Relaxed surfaces of BaNiN (Pnma)

Miller indices refer to the conventional cell with roughly a = 9.6 Å, b = 13.7 Å, c = 5.4 Å. A slab's termination, or an adsorbate's site, needn't be the most stable one. Unless it was free, the lattice is the bulk crystal's, which may come from another functional.

A (010) slab (24 Ba, 24 N and 24 Ni atoms), relaxed in r2SCAN with the first 28 atoms held:
72
Lattice="9.6532 0 0 0 10.8438 0 0 0 29.456" pbc="T T F"
Ni 6.22 0.334 12.332
Ni 1.394 2.377 12.332
Ni 6.22 5.756 12.332
Ni 1.394 7.799 12.332
Ba 4.775 2.825 13.522
N 2.108 3.529 13.522
N 6.935 4.604 13.522
Ba 9.601 5.307 13.522
Ba 4.775 8.247 13.522
N 2.108 8.951 13.522
N 6.935 10.026 13.522
Ba 9.601 10.729 13.522
Ni 6.22 0.334 14.711
Ni 1.394 2.377 14.711
Ni 6.22 5.756 14.711
Ni 1.394 7.799 14.711
Ba 7.986 2.867 15.751
Ba 3.159 5.266 15.751
Ba 7.986 8.289 15.751
Ba 3.159 10.688 15.751
N 0.699 1.222 15.887
N 5.525 1.489 15.887
N 0.699 6.643 15.887
N 5.525 6.911 15.887
Ni 9.65 -0.001 16.938
Ni 4.823 2.712 16.938
Ni 9.65 5.421 16.938
Ni 4.823 8.134 16.938
Ni 8.121 3.132 8.176
Ni 8.121 8.554 8.176
Ba 6.138 5.415 8.667
Ba 6.138 10.837 8.667
Ba 1.519 2.842 8.771
Ba 1.519 8.264 8.771
N 8.845 4.391 9.105
N 8.845 9.813 9.105
N 3.917 3.855 9.295
N 3.917 9.277 9.295
Ni 9.606 0.178 10.049
Ni 9.606 5.6 10.049
Ni 4.742 2.587 10.105
Ni 4.742 8.009 10.105
N 0.707 1.357 11.083
N 5.524 1.388 11.101
N 0.707 6.779 11.083
N 5.524 6.81 11.101
Ba 7.902 2.871 11.253
Ba 3.117 5.269 11.308
Ba 7.902 8.293 11.253
Ba 3.117 10.691 11.308
N 4.146 3.881 18.024
N 8.961 4.254 18.039
N 4.146 9.303 18.024
N 8.961 9.675 18.039
Ba 6.443 0.126 18.113
Ba 6.443 5.548 18.113
Ba 1.641 2.598 18.154
Ba 1.641 8.02 18.154
Ni 8.199 3.048 19.069
Ni 3.395 5.081 19.064
Ni 8.199 8.469 19.069
Ni 3.395 10.503 19.064
N 2.553 0.895 20.011
N 7.412 1.837 19.982
N 2.553 6.317 20.011
N 7.411 7.259 19.982
Ba 9.465 0.218 20.493
Ba 4.852 2.59 20.504
Ba 9.465 5.64 20.493
Ba 4.852 8.012 20.504
Ni 2.993 0.066 21.434
Ni 2.993 5.488 21.434

A (010) slab (24 Ba, 24 N and 24 Ni atoms), relaxed in r2SCAN with the first 24 atoms held:
72
Lattice="9.6532 0 0 0 10.8438 0 0 0 28.4165" pbc="T T F"
Ba 0.047 0.098 12.499
N 2.719 0.82 12.499
N 7.546 1.891 12.499
Ba 4.874 2.613 12.499
Ba 0.047 5.52 12.499
N 2.719 6.242 12.499
N 7.546 7.313 12.499
Ba 4.874 8.035 12.499
Ni 8.257 3.038 13.705
Ni 3.431 5.095 13.705
Ni 8.257 8.46 13.705
Ni 3.431 10.517 13.705
Ba 6.497 0.148 14.712
Ba 1.671 2.563 14.712
Ba 6.497 5.57 14.712
Ba 1.671 7.985 14.712
N 4.132 3.933 14.864
N 8.958 4.2 14.864
N 4.132 9.355 14.864
N 8.958 9.622 14.864
Ni 9.65 -0.001 15.91
Ni 4.823 2.712 15.91
Ni 9.65 5.421 15.91
Ni 4.823 8.134 15.91
Ba 3.546 0.207 7.827
Ba 8.372 2.504 7.827
Ba 3.546 5.629 7.827
Ba 8.372 7.926 7.827
N 1.013 1.05 8.259
N 5.839 1.661 8.259
N 1.013 6.472 8.259
N 5.839 7.083 8.259
Ni 4.975 2.925 9.041
Ni 0.148 5.208 9.04
Ni 4.975 8.347 9.04
Ni 0.149 10.63 9.041
N 9.029 4.022 10.063
N 4.202 4.111 10.063
N 9.029 9.444 10.063
N 4.202 9.533 10.063
Ba 6.63 0.151 10.256
Ba 1.803 2.56 10.256
Ba 6.63 5.573 10.255
Ba 1.803 7.981 10.255
Ni 8.336 2.98 11.313
Ni 3.509 5.152 11.313
Ni 8.336 8.402 11.313
Ni 3.509 10.574 11.313
N 0.69 1.164 16.988
N 5.516 1.547 16.988
N 0.69 6.586 16.988
N 5.516 6.969 16.988
Ba 8.038 2.848 17.151
Ba 3.211 5.284 17.151
Ba 8.038 8.27 17.151
Ba 3.211 10.706 17.151
Ni 6.269 0.361 18.035
Ni 1.443 2.35 18.035
Ni 6.269 5.783 18.035
Ni 1.443 7.772 18.035
N 2.261 3.581 18.999
N 7.088 4.552 18.999
N 2.261 9.003 18.999
N 7.088 9.974 18.999
Ba 4.933 2.798 19.579
Ba 0.106 5.335 19.579
Ba 4.933 8.22 19.579
Ba 0.106 10.757 19.579
Ni 1.806 2.745 20.416
Ni 6.633 5.388 20.416
Ni 1.807 8.167 20.416
Ni 6.633 10.81 20.416
